Relaxed structures from a DFT study of these cases:
- a single Ru adatom on θ-TaN(0001), with a full layer of NH in the places of the next N
- a 2-atom Ru cluster on θ-TaN(0001), with a full layer of NH in the places of the next N
- a 3-atom Ru cluster on θ-TaN(0001), with a full layer of NH in the places of the next N
- a 4-atom Ru cluster on θ-TaN(0001), with a full layer of NH in the places of the next N
- a 5-atom Ru cluster on θ-TaN(0001), with a full layer of NH in the places of the next N
- a 6-atom Ru cluster on θ-TaN(0001), with a full layer of NH in the places of the next N

They can include metastable forms and reference structures, such as a clean host or a free molecule. Learned potentials proposed many of the starting structures, and made any amorphous part.

A slab (H12N48Ru2Ta48), relaxed in RPBE with the first 36 atoms held:
110
Lattice="10.1499 0 0 -5.0749 8.79 0 0 0 29.4" pbc="T T F"
Ta 0 0 2
Ta 5.075 0 2
Ta 2.537 1.465 2
Ta 7.612 1.465 2
Ta 0 2.93 2
Ta 5.075 2.93 2
Ta -2.538 4.395 2
Ta 2.537 4.395 2
Ta 0 5.86 2
Ta 5.075 5.86 2
Ta -2.538 7.325 2
Ta 2.537 7.325 2
N 3.383 0 3.44
N 8.458 0 3.44
N 0.846 1.465 3.44
N 5.921 1.465 3.44
N -1.692 2.93 3.44
N 3.383 2.93 3.44
N 0.846 4.395 3.44
N 5.921 4.395 3.44
N -1.692 5.86 3.44
N 3.383 5.86 3.44
N -4.229 7.325 3.44
N 0.846 7.325 3.44
Ta 0 0 4.88
Ta 5.075 0 4.88
Ta 2.537 1.465 4.88
Ta 7.612 1.465 4.88
Ta 0 2.93 4.88
Ta 5.075 2.93 4.88
Ta -2.538 4.395 4.88
Ta 2.537 4.395 4.88
Ta 0 5.86 4.88
Ta 5.075 5.86 4.88
Ta -2.538 7.325 4.88
Ta 2.537 7.325 4.88
N 3.383 0.001 6.333
N 8.458 0 6.343
N 0.844 1.462 6.338
N 5.921 1.466 6.336
N 3.382 2.93 6.338
N 8.458 2.929 6.334
N 0.848 4.394 6.335
N 5.919 4.396 6.337
N -1.691 5.86 6.335
N 3.384 5.862 6.339
N 0.85 7.325 6.338
N 5.918 7.326 6.338
Ta 5.077 0.002 7.81
Ta 2.536 1.463 7.812
Ta 7.61 1.466 7.815
Ta 0 2.929 7.809
Ta 5.072 2.929 7.815
Ta 2.54 4.396 7.815
Ta 7.612 4.393 7.804
Ta 0.006 5.859 7.808
Ta 5.073 5.861 7.815
Ta -2.538 7.325 7.804
Ta 2.543 7.325 7.824
Ta 5.071 8.789 7.82
N 8.453 0.007 9.247
N 0.838 1.453 9.246
N 5.919 1.48 9.243
N 3.383 2.927 9.246
N 8.448 2.936 9.234
N 0.849 4.39 9.233
N 5.917 4.397 9.233
N -1.68 5.855 9.232
N 0.856 7.326 9.244
N -1.69 8.784 9.23
N 3.399 5.863 9.267
N 5.917 7.318 9.26
Ta 5.075 0.012 10.712
Ta 2.529 1.462 10.728
Ta 7.592 1.487 10.735
Ta -0.013 2.924 10.71
Ta -2.525 4.41 10.715
Ta 2.542 4.374 10.723
Ta 5.152 5.833 10.718
Ta 0 5.862 10.72
Ta -2.506 7.306 10.694
Ta 10.125 0.017 10.764
Ta 5.063 2.943 10.759
Ta 2.52 7.353 10.766
N 3.388 0.001 11.97
N 0.842 1.486 11.988
N 5.911 1.46 11.994
N -1.694 2.936 11.997
N 3.347 2.908 11.981
N 0.809 4.372 11.962
N -1.672 5.866 11.971
N 0.803 7.351 11.981
N -4.115 7.464 12.081
N 3.377 8.785 12.099
N 5.854 4.386 12.218
N 2.991 5.805 12.185
H 6.78 4.101 12.633
H -3.546 7.68 12.912
H 3.44 0.007 12.987
H 8.272 0.33 13.047
H 5.884 1.45 13.012
H 0.856 1.5 13.005
H -1.59 2.93 13.011
H 3.371 2.99 12.998
H 0.79 4.322 12.98
H 2.368 5.681 12.998
H -1.7 5.879 12.99
H 0.782 7.368 12.998
Ru 4.404 6.828 13.06
Ru 5.268 5.096 14.081

A slab (H12N48Ru2Ta48, net moment 2.9 μB), relaxed in r2SCAN+rVV10 with the first 36 atoms held:
110
Lattice="10.1499 0 0 -5.0749 8.79 0 0 0 29.4" pbc="T T F"
Ta 0 0 2
Ta 5.075 0 2
Ta 2.537 1.465 2
Ta 7.612 1.465 2
Ta 0 2.93 2
Ta 5.075 2.93 2
Ta -2.538 4.395 2
Ta 2.537 4.395 2
Ta 0 5.86 2
Ta 5.075 5.86 2
Ta -2.538 7.325 2
Ta 2.537 7.325 2
N 3.383 0 3.44
N 8.458 0 3.44
N 0.846 1.465 3.44
N 5.921 1.465 3.44
N -1.692 2.93 3.44
N 3.383 2.93 3.44
N 0.846 4.395 3.44
N 5.921 4.395 3.44
N -1.692 5.86 3.44
N 3.383 5.86 3.44
N -4.229 7.325 3.44
N 0.846 7.325 3.44
Ta 0 0 4.88
Ta 5.075 0 4.88
Ta 2.537 1.465 4.88
Ta 7.612 1.465 4.88
Ta 0 2.93 4.88
Ta 5.075 2.93 4.88
Ta -2.538 4.395 4.88
Ta 2.537 4.395 4.88
Ta 0 5.86 4.88
Ta 5.075 5.86 4.88
Ta -2.538 7.325 4.88
Ta 2.537 7.325 4.88
N 3.384 0 6.314
N 0.845 1.463 6.317
N 5.92 1.466 6.314
N -1.692 2.931 6.314
N 3.383 2.929 6.314
N 0.845 4.394 6.314
N 5.92 4.397 6.317
N -1.691 5.86 6.314
N 3.384 5.861 6.317
N 0.848 7.325 6.317
N 5.919 7.325 6.317
N 3.384 8.789 6.317
Ta 5.078 0.001 7.768
Ta 2.537 1.462 7.768
Ta 7.612 1.464 7.767
Ta -0.003 2.928 7.768
Ta 5.072 2.932 7.768
Ta -2.538 4.399 7.768
Ta 2.538 4.396 7.767
Ta 0.003 5.859 7.768
Ta 5.073 5.863 7.773
Ta -2.538 7.325 7.767
Ta 2.54 7.325 7.773
Ta 5.073 8.787 7.773
N 8.458 -0.001 9.179
N 0.837 1.449 9.184
N 5.921 1.474 9.174
N 3.375 2.926 9.174
N 8.45 2.934 9.174
N 0.847 4.386 9.174
N 5.912 4.411 9.184
N -1.685 5.865 9.174
N 3.383 5.86 9.179
N -4.23 7.325 9.179
N 0.864 7.325 9.184
N -1.685 8.785 9.174
Ta 5.084 0 10.64
Ta 2.533 1.457 10.64
Ta 7.597 1.491 10.623
Ta -0.005 2.922 10.64
Ta 5.07 2.938 10.64
Ta -2.543 4.403 10.64
Ta 2.523 4.369 10.623
Ta 0.01 5.86 10.64
Ta -2.508 7.324 10.623
Ta 0.009 0.016 10.659
Ta 5.084 5.843 10.658
Ta 2.518 7.325 10.658
N 3.39 0.001 11.872
N 0.852 1.476 11.886
N 5.916 1.471 11.871
N -1.695 2.937 11.871
N 3.381 2.923 11.871
N 0.841 4.389 11.872
N 5.927 4.384 11.885
N -1.684 5.859 11.871
N 0.833 7.325 11.885
N 8.444 0.025 11.96
N 3.37 5.839 11.962
N -4.205 7.326 11.961
H 8.115 0.594 12.748
H 3.034 5.271 12.747
H -3.545 7.333 12.748
H 3.429 0.007 12.883
H 0.835 1.447 12.899
H 5.893 1.501 12.883
H 3.366 2.888 12.883
H -1.709 2.972 12.883
H 0.816 4.359 12.883
H 5.911 4.413 12.898
H -1.648 5.853 12.883
H 0.866 7.325 12.899
Ru 4.227 7.329 13.094
Ru 4.228 7.329 15.126

A slab (H12N48Ru2Ta48, net moment 1.3 μB), relaxed in RPBE with the first 36 atoms held:
110
Lattice="10.1499 0 0 -5.0749 8.79 0 0 0 29.4" pbc="T T F"
Ta 0 0 2
Ta 5.075 0 2
Ta 2.537 1.465 2
Ta 7.612 1.465 2
Ta 0 2.93 2
Ta 5.075 2.93 2
Ta -2.538 4.395 2
Ta 2.537 4.395 2
Ta 0 5.86 2
Ta 5.075 5.86 2
Ta -2.538 7.325 2
Ta 2.537 7.325 2
N 3.383 0 3.44
N 8.458 0 3.44
N 0.846 1.465 3.44
N 5.921 1.465 3.44
N -1.692 2.93 3.44
N 3.383 2.93 3.44
N 0.846 4.395 3.44
N 5.921 4.395 3.44
N -1.692 5.86 3.44
N 3.383 5.86 3.44
N -4.229 7.325 3.44
N 0.846 7.325 3.44
Ta 0 0 4.88
Ta 5.075 0 4.88
Ta 2.537 1.465 4.88
Ta 7.612 1.465 4.88
Ta 0 2.93 4.88
Ta 5.075 2.93 4.88
Ta -2.538 4.395 4.88
Ta 2.537 4.395 4.88
Ta 0 5.86 4.88
Ta 5.075 5.86 4.88
Ta -2.538 7.325 4.88
Ta 2.537 7.325 4.88
N 3.384 0 6.336
N 0.845 1.463 6.339
N 5.92 1.466 6.336
N -1.692 2.931 6.335
N 3.383 2.929 6.335
N 0.845 4.394 6.335
N 5.919 4.397 6.339
N -1.691 5.86 6.336
N 3.384 5.861 6.339
N 0.848 7.325 6.339
N 5.92 7.325 6.339
N 3.384 8.789 6.339
Ta 5.078 0.001 7.812
Ta 2.536 1.461 7.812
Ta 7.613 1.464 7.811
Ta -0.003 2.928 7.811
Ta 5.072 2.932 7.811
Ta -2.538 4.399 7.812
Ta 2.538 4.396 7.811
Ta 0.003 5.859 7.812
Ta 5.073 5.863 7.819
Ta -2.538 7.325 7.812
Ta 2.541 7.325 7.819
Ta 5.073 8.787 7.819
N 8.459 0 9.245
N 5.921 1.474 9.239
N 3.375 2.925 9.238
N 8.449 2.935 9.238
N 0.846 4.386 9.239
N -1.684 5.865 9.239
N 3.384 5.86 9.244
N -4.229 7.325 9.245
N -1.684 8.785 9.239
N 0.836 1.449 9.25
N 5.911 4.411 9.25
N 0.865 7.325 9.251
Ta 5.085 0.001 10.727
Ta 2.533 1.455 10.725
Ta 7.598 1.489 10.708
Ta -0.007 2.922 10.724
Ta 5.068 2.938 10.724
Ta -2.542 4.405 10.725
Ta 2.523 4.371 10.708
Ta 0.011 5.859 10.726
Ta -2.509 7.325 10.71
Ta 0.007 0.012 10.754
Ta 5.082 5.848 10.753
Ta 2.524 7.325 10.755
N 3.391 0.001 11.981
N 0.852 1.478 11.995
N 5.917 1.473 11.98
N -1.695 2.937 11.979
N 3.38 2.923 11.979
N 0.842 4.387 11.98
N 5.927 4.382 11.995
N -1.684 5.859 11.981
N 0.832 7.325 11.996
N 8.447 0.021 12.078
N 3.373 5.838 12.078
N -4.205 7.325 12.077
H 8.117 0.6 12.863
H 3.042 5.258 12.861
H -3.549 7.326 12.87
H 3.43 0.007 12.998
H 0.836 1.465 13.013
H 5.889 1.513 12.996
H 3.365 2.881 12.996
H -1.709 2.978 12.996
H 0.814 4.349 12.996
H 5.91 4.401 13.013
H -1.645 5.854 12.998
H 0.86 7.324 13.014
Ru 4.226 7.324 13.282
Ru 4.206 7.322 15.334

A slab (H12N48Ru3Ta48, net moment 2.6 μB), relaxed in PBEsol with the first 36 atoms held:
111
Lattice="10.1499 0 0 -5.0749 8.79 0 0 0 29.4" pbc="T T F"
Ta 0 0 2
Ta 5.075 0 2
Ta 2.537 1.465 2
Ta 7.612 1.465 2
Ta 0 2.93 2
Ta 5.075 2.93 2
Ta -2.538 4.395 2
Ta 2.537 4.395 2
Ta 0 5.86 2
Ta 5.075 5.86 2
Ta -2.538 7.325 2
Ta 2.537 7.325 2
N 3.383 0 3.44
N 8.458 0 3.44
N 0.846 1.465 3.44
N 5.921 1.465 3.44
N -1.692 2.93 3.44
N 3.383 2.93 3.44
N 0.846 4.395 3.44
N 5.921 4.395 3.44
N -1.692 5.86 3.44
N 3.383 5.86 3.44
N -4.229 7.325 3.44
N 0.846 7.325 3.44
Ta 0 0 4.88
Ta 5.075 0 4.88
Ta 2.537 1.465 4.88
Ta 7.612 1.465 4.88
Ta 0 2.93 4.88
Ta 5.075 2.93 4.88
Ta -2.538 4.395 4.88
Ta 2.537 4.395 4.88
Ta 0 5.86 4.88
Ta 5.075 5.86 4.88
Ta -2.538 7.325 4.88
Ta 2.537 7.325 4.88
N 3.379 0 6.31
N 8.459 0 6.308
N 0.846 1.466 6.311
N 5.922 1.466 6.307
N -1.691 2.932 6.311
N 3.381 2.929 6.31
N 0.846 4.394 6.311
N 5.921 4.396 6.311
N -1.694 5.861 6.31
N 3.384 5.858 6.311
N -4.229 7.324 6.311
N 0.847 7.324 6.307
Ta 5.074 0 7.745
Ta 0.005 0 7.761
Ta 2.533 1.464 7.76
Ta 7.617 1.467 7.753
Ta 0 2.933 7.761
Ta 5.071 2.927 7.754
Ta -2.539 4.398 7.761
Ta 2.535 4.392 7.761
Ta -0.004 5.863 7.755
Ta 5.075 5.857 7.76
Ta -2.542 7.326 7.759
Ta 2.542 7.323 7.754
N 3.367 -0.001 9.165
N 8.468 0 9.157
N 0.853 1.468 9.178
N 5.925 1.462 9.151
N -1.692 2.941 9.162
N 3.375 2.91 9.174
N 0.84 4.407 9.159
N 5.916 4.383 9.158
N 3.382 5.849 9.162
N -1.7 5.88 9.175
N -4.222 7.323 9.177
N 0.849 7.329 9.152
Ta 0.012 0 10.61
Ta 5.093 0.001 10.589
Ta 2.559 1.463 10.648
Ta 7.617 1.471 10.609
Ta 5.077 2.908 10.604
Ta -0.013 2.965 10.629
Ta 2.521 4.395 10.631
Ta 7.597 4.396 10.629
Ta 5.062 5.824 10.626
Ta 0 5.882 10.606
Ta -2.522 7.329 10.649
Ta 2.541 7.319 10.611
N 5.935 1.463 11.838
N 0.857 7.33 11.84
N 3.361 8.789 11.845
N 3.408 0.002 11.933
N 8.432 2.933 11.852
N 0.828 4.429 11.878
N 5.903 4.361 11.873
N 3.36 5.858 11.853
N 0.624 1.492 11.986
N 3.373 2.993 11.998
N -1.709 5.799 11.997
N 5.721 7.291 11.976
H -0.723 8.784 12.476
H -0.1 1.293 12.707
H 4.12 3.272 12.665
H -0.957 5.518 12.659
H 4.999 7.518 12.69
H 8.355 0 12.866
H 5.96 1.463 12.86
H 8.432 2.952 12.874
H 5.962 4.35 12.898
H 0.887 4.451 12.903
H 3.363 5.84 12.875
H 0.867 7.336 12.863
Ru 2.075 2.026 13.247
Ru -2.986 6.777 13.268
Ru 2.773 0.01 13.889

A slab (H12N48Ru3Ta48), relaxed in PBEsol with the first 36 atoms held:
111
Lattice="10.1499 0 0 -5.0749 8.79 0 0 0 29.4" pbc="T T F"
Ta 0 0 2
Ta 5.075 0 2
Ta 2.537 1.465 2
Ta 7.612 1.465 2
Ta 0 2.93 2
Ta 5.075 2.93 2
Ta -2.538 4.395 2
Ta 2.537 4.395 2
Ta 0 5.86 2
Ta 5.075 5.86 2
Ta -2.538 7.325 2
Ta 2.537 7.325 2
N 3.383 0 3.44
N 8.458 0 3.44
N 0.846 1.465 3.44
N 5.921 1.465 3.44
N -1.692 2.93 3.44
N 3.383 2.93 3.44
N 0.846 4.395 3.44
N 5.921 4.395 3.44
N -1.692 5.86 3.44
N 3.383 5.86 3.44
N -4.229 7.325 3.44
N 0.846 7.325 3.44
Ta 0 0 4.88
Ta 5.075 0 4.88
Ta 2.537 1.465 4.88
Ta 7.612 1.465 4.88
Ta 0 2.93 4.88
Ta 5.075 2.93 4.88
Ta -2.538 4.395 4.88
Ta 2.537 4.395 4.88
Ta 0 5.86 4.88
Ta 5.075 5.86 4.88
Ta -2.538 7.325 4.88
Ta 2.537 7.325 4.88
N 8.458 0.001 6.309
N 0.846 1.466 6.309
N 5.921 1.465 6.31
N -1.693 2.932 6.311
N 3.382 2.928 6.311
N 0.846 4.395 6.31
N 5.921 4.394 6.309
N -1.694 5.861 6.313
N 3.383 5.859 6.309
N -4.228 7.325 6.311
N 0.846 7.325 6.308
N -1.694 8.789 6.313
Ta 0.003 0.002 7.755
Ta 2.535 1.462 7.76
Ta 7.614 1.467 7.755
Ta 0 2.933 7.755
Ta 5.075 2.927 7.755
Ta -2.539 4.398 7.76
Ta 2.539 4.393 7.755
Ta -0.003 5.863 7.755
Ta 5.077 5.858 7.755
Ta -2.542 7.325 7.765
Ta 2.541 7.325 7.755
Ta -0.003 8.787 7.755
N 8.462 0.007 9.157
N 0.851 1.481 9.163
N 5.915 1.456 9.16
N -1.691 2.949 9.171
N 3.384 2.911 9.172
N 0.84 4.404 9.16
N 5.926 4.379 9.163
N -1.702 5.871 9.179
N 3.387 5.853 9.157
N -4.226 7.325 9.16
N 0.848 7.325 9.16
N -1.702 8.779 9.179
Ta -0.01 0.037 10.602
Ta 5.096 0.007 10.609
Ta 2.546 1.471 10.64
Ta 7.619 1.472 10.62
Ta 5.076 2.905 10.614
Ta 0.001 2.954 10.614
Ta -2.53 4.389 10.64
Ta 2.544 4.388 10.621
Ta 5.065 5.824 10.602
Ta 0.021 5.853 10.609
Ta 2.543 7.325 10.61
Ta -2.56 7.325 10.659
N 8.445 0.002 11.846
N 3.371 5.859 11.846
N 5.934 1.461 11.858
N -1.675 2.91 11.872
N 3.4 2.95 11.872
N 0.859 4.398 11.858
N 0.852 7.325 11.86
N 5.73 7.324 11.88
N 0.865 1.392 12.001
N 5.939 4.469 12.001
N -1.699 5.878 11.953
N -1.699 8.773 11.952
H 0.295 2.047 12.59
H 5.366 3.814 12.587
H -0.867 6.085 12.565
H 4.912 7.334 12.611
H -0.866 8.571 12.565
H 8.484 0.026 12.869
H 5.952 1.434 12.88
H 3.366 2.916 12.899
H 8.442 2.943 12.899
H 0.876 4.426 12.88
H 3.415 5.837 12.869
H 0.995 7.325 12.872
Ru 2.149 0.622 13.418
Ru -2.924 5.233 13.417
Ru -3.612 7.323 13.656

A slab (H12N48Ru3Ta48, net moment 0.9 μB), relaxed in PBEsol with the first 36 atoms held:
111
Lattice="10.1499 0 0 -5.0749 8.79 0 0 0 29.4" pbc="T T F"
Ta 0 0 2
Ta 5.075 0 2
Ta 2.537 1.465 2
Ta 7.612 1.465 2
Ta 0 2.93 2
Ta 5.075 2.93 2
Ta -2.538 4.395 2
Ta 2.537 4.395 2
Ta 0 5.86 2
Ta 5.075 5.86 2
Ta -2.538 7.325 2
Ta 2.537 7.325 2
N 3.383 0 3.44
N 8.458 0 3.44
N 0.846 1.465 3.44
N 5.921 1.465 3.44
N -1.692 2.93 3.44
N 3.383 2.93 3.44
N 0.846 4.395 3.44
N 5.921 4.395 3.44
N -1.692 5.86 3.44
N 3.383 5.86 3.44
N -4.229 7.325 3.44
N 0.846 7.325 3.44
Ta 0 0 4.88
Ta 5.075 0 4.88
Ta 2.537 1.465 4.88
Ta 7.612 1.465 4.88
Ta 0 2.93 4.88
Ta 5.075 2.93 4.88
Ta -2.538 4.395 4.88
Ta 2.537 4.395 4.88
Ta 0 5.86 4.88
Ta 5.075 5.86 4.88
Ta -2.538 7.325 4.88
Ta 2.537 7.325 4.88
N 3.381 0.005 6.316
N 0.851 1.464 6.312
N 5.917 1.466 6.314
N -1.69 2.93 6.304
N 3.384 2.93 6.319
N 0.851 4.396 6.312
N 5.917 4.394 6.314
N -1.693 5.863 6.305
N 3.381 5.855 6.316
N 0.845 7.329 6.31
N 5.919 7.321 6.31
N 3.382 8.787 6.305
Ta 7.612 1.464 7.744
Ta 0.005 2.93 7.748
Ta -2.537 4.396 7.744
Ta -0.001 5.863 7.748
Ta 5.074 8.787 7.748
Ta 5.07 0.006 7.763
Ta 2.54 1.47 7.775
Ta 5.073 2.93 7.767
Ta 2.54 4.39 7.775
Ta 5.07 5.854 7.763
Ta -2.539 7.331 7.755
Ta 2.535 7.319 7.755
N -1.68 2.93 9.137
N -1.698 5.87 9.145
N 3.376 8.781 9.145
N 3.374 0.01 9.175
N 0.847 1.459 9.161
N 5.922 1.465 9.15
N 3.393 2.93 9.213
N 0.847 4.401 9.161
N 5.922 4.395 9.151
N 3.374 5.85 9.175
N 0.843 7.345 9.164
N 5.918 7.306 9.164
Ta 7.644 1.465 10.583
Ta -0.013 2.93 10.6
Ta 5.173 2.93 10.646
Ta -2.506 4.395 10.583
Ta -0.012 5.88 10.592
Ta 5.072 5.863 10.647
Ta -2.558 7.333 10.603
Ta 2.517 7.318 10.603
Ta -0.003 8.788 10.647
Ta 5.063 8.77 10.592
Ta 2.478 1.473 10.668
Ta 2.477 4.386 10.668
N 0.768 1.426 11.839
N -1.688 2.93 11.826
N 0.767 4.434 11.839
N -1.697 5.872 11.828
N 0.84 7.319 11.849
N 5.915 7.331 11.849
N 3.378 8.779 11.828
N 6.05 1.375 11.904
N 6.051 4.485 11.903
N 3.375 5.869 11.971
N -1.7 8.781 11.971
N 2.731 2.93 12.374
H 8.466 0.034 12.849
Ru 4.26 1.7 12.845
H 8.432 2.93 12.849
Ru 4.26 4.162 12.842
H -1.684 5.827 12.848
H 3.125 6.389 12.824
H -1.949 8.264 12.825
H 0.722 1.343 12.856
H 6.474 1.388 12.859
H 0.723 4.517 12.856
H 6.477 4.472 12.857
H 5.892 7.299 12.869
H 0.817 7.351 12.869
H 1.925 2.929 13.007
Ru 4.973 2.93 14.635

A slab (H12N48Ru3Ta48), relaxed in PBEsol with the first 36 atoms held:
111
Lattice="10.1499 0 0 -5.0749 8.79 0 0 0 29.4" pbc="T T F"
Ta 0 0 2
Ta 5.075 0 2
Ta 2.537 1.465 2
Ta 7.612 1.465 2
Ta 0 2.93 2
Ta 5.075 2.93 2
Ta -2.538 4.395 2
Ta 2.537 4.395 2
Ta 0 5.86 2
Ta 5.075 5.86 2
Ta -2.538 7.325 2
Ta 2.537 7.325 2
N 3.383 0 3.44
N 8.458 0 3.44
N 0.846 1.465 3.44
N 5.921 1.465 3.44
N -1.692 2.93 3.44
N 3.383 2.93 3.44
N 0.846 4.395 3.44
N 5.921 4.395 3.44
N -1.692 5.86 3.44
N 3.383 5.86 3.44
N -4.229 7.325 3.44
N 0.846 7.325 3.44
Ta 0 0 4.88
Ta 5.075 0 4.88
Ta 2.537 1.465 4.88
Ta 7.612 1.465 4.88
Ta 0 2.93 4.88
Ta 5.075 2.93 4.88
Ta -2.538 4.395 4.88
Ta 2.537 4.395 4.88
Ta 0 5.86 4.88
Ta 5.075 5.86 4.88
Ta -2.538 7.325 4.88
Ta 2.537 7.325 4.88
N 3.383 0.002 6.311
N 8.457 -0.001 6.312
N 0.846 1.465 6.31
N 5.924 1.465 6.311
N -1.69 2.929 6.312
N 3.384 2.931 6.312
N 0.846 4.393 6.312
N 5.921 4.395 6.309
N -1.692 5.861 6.309
N 3.381 5.857 6.311
N 0.845 7.325 6.309
N 5.919 7.326 6.311
Ta -0.002 0.002 7.758
Ta 5.077 0.001 7.757
Ta 2.537 1.467 7.758
Ta 7.616 1.462 7.761
Ta 0.001 2.928 7.754
Ta 5.078 2.93 7.757
Ta -2.535 4.394 7.753
Ta 2.538 4.39 7.761
Ta -0.001 5.857 7.753
Ta 5.073 5.858 7.757
Ta -2.541 7.33 7.757
Ta 2.536 7.322 7.757
N 0.848 1.46 9.149
N 3.379 0.013 9.163
N 5.936 1.463 9.169
N 3.389 2.926 9.161
N 8.457 2.929 9.162
N 0.846 4.395 9.162
N 5.934 4.402 9.16
N 3.377 5.846 9.169
N -1.694 5.864 9.162
N 0.833 7.317 9.16
N 5.912 7.335 9.163
N 3.383 8.783 9.161
Ta 5.074 0.002 10.616
Ta 2.578 1.461 10.633
Ta 7.602 1.465 10.639
Ta -0.004 2.936 10.604
Ta 5.102 2.932 10.607
Ta -2.544 4.412 10.61
Ta 2.542 4.404 10.639
Ta -0.012 5.874 10.61
Ta 5.073 5.862 10.616
Ta -2.542 7.333 10.613
Ta 2.522 7.303 10.608
Ta 5.058 8.753 10.633
N 0.856 1.448 11.835
N 5.926 4.399 11.845
N 0.839 7.322 11.846
N 5.915 1.463 11.86
N 3.451 2.944 11.928
N -1.694 5.864 11.854
N 3.387 5.863 11.86
N 5.929 7.305 11.853
N 3.337 8.738 11.928
N -1.679 8.773 11.853
N 8.435 2.9 11.95
N 0.883 4.399 11.95
H 8.1 3.54 12.696
H 0.496 5.01 12.696
H 3.946 2.916 12.83
H 3.112 8.295 12.83
H 3.331 0.028 12.872
H 5.935 1.45 12.881
H 5.92 4.45 12.865
H 3.388 5.84 12.881
H -1.743 5.949 12.871
H -4.228 7.384 12.872
H 0.798 7.354 12.865
Ru -0.65 1.507 13.01
Ru 1.557 2.781 13.011
H 1.552 0.243 14.598
Ru 0.761 1.611 14.826

A slab (H12N48Ru3Ta48, net moment 3.9 μB), relaxed in r2SCAN+rVV10 with the first 36 atoms held:
111
Lattice="10.1499 0 0 -5.0749 8.79 0 0 0 29.4" pbc="T T F"
Ta 0 0 2
Ta 5.075 0 2
Ta 2.537 1.465 2
Ta 7.612 1.465 2
Ta 0 2.93 2
Ta 5.075 2.93 2
Ta -2.538 4.395 2
Ta 2.537 4.395 2
Ta 0 5.86 2
Ta 5.075 5.86 2
Ta -2.538 7.325 2
Ta 2.537 7.325 2
N 3.383 0 3.44
N 8.458 0 3.44
N 0.846 1.465 3.44
N 5.921 1.465 3.44
N -1.692 2.93 3.44
N 3.383 2.93 3.44
N 0.846 4.395 3.44
N 5.921 4.395 3.44
N -1.692 5.86 3.44
N 3.383 5.86 3.44
N -4.229 7.325 3.44
N 0.846 7.325 3.44
Ta 0 0 4.88
Ta 5.075 0 4.88
Ta 2.537 1.465 4.88
Ta 7.612 1.465 4.88
Ta 0 2.93 4.88
Ta 5.075 2.93 4.88
Ta -2.538 4.395 4.88
Ta 2.537 4.395 4.88
Ta 0 5.86 4.88
Ta 5.075 5.86 4.88
Ta -2.538 7.325 4.88
Ta 2.537 7.325 4.88
N 8.458 0.001 6.316
N 0.846 1.466 6.315
N 5.922 1.465 6.316
N -1.692 2.931 6.316
N 3.382 2.929 6.316
N 0.846 4.395 6.315
N 5.921 4.394 6.314
N -1.693 5.861 6.316
N 3.383 5.86 6.315
N -4.229 7.325 6.317
N 0.846 7.325 6.314
N -1.694 8.789 6.316
Ta 0.002 0.003 7.77
Ta 2.535 1.463 7.771
Ta 7.614 1.467 7.769
Ta 0 2.933 7.767
Ta 5.075 2.927 7.766
Ta -2.539 4.397 7.771
Ta 2.539 4.394 7.766
Ta -0.003 5.862 7.767
Ta 5.077 5.859 7.766
Ta -2.542 7.325 7.772
Ta 2.542 7.326 7.768
Ta -0.003 8.788 7.767
N 8.465 0.005 9.18
N 0.851 1.476 9.18
N 5.915 1.456 9.178
N -1.692 2.946 9.188
N 3.382 2.914 9.188
N 0.842 4.406 9.178
N 5.923 4.385 9.18
N -1.702 5.87 9.191
N 3.391 5.855 9.177
N -4.228 7.324 9.178
N 0.844 7.325 9.179
N -1.703 8.779 9.191
Ta -0.008 0.037 10.648
Ta 5.087 0.008 10.633
Ta 7.618 1.469 10.647
Ta 5.077 2.909 10.637
Ta 0.004 2.955 10.636
Ta 2.546 4.392 10.64
Ta 5.074 5.817 10.631
Ta 0.013 5.854 10.633
Ta 2.54 7.327 10.636
Ta 2.551 1.476 10.657
Ta -2.521 4.383 10.659
Ta -2.572 7.317 10.663
N 8.437 0.001 11.881
N 5.928 1.459 11.885
N -1.673 2.913 11.899
N 3.401 2.949 11.897
N 0.859 4.404 11.884
N 3.367 5.866 11.89
N 0.842 7.325 11.884
N 0.862 1.43 12.028
N 5.942 4.44 12.029
N -1.744 5.882 11.997
N 5.76 7.352 11.968
N -1.744 8.761 11.99
H 4.827 7.036 12.346
H -0.914 6.06 12.594
H -0.92 8.56 12.588
H 0.325 2.053 12.65
H 5.423 3.808 12.656
H 8.47 0.011 12.895
H 5.955 1.427 12.898
H 8.438 2.911 12.915
H 3.367 2.958 12.913
H 0.883 4.425 12.897
H 3.324 5.789 12.901
H 0.98 7.328 12.888
Ru 2.092 0.584 13.481
Ru -3.003 5.341 13.495
Ru -3.861 7.369 13.887
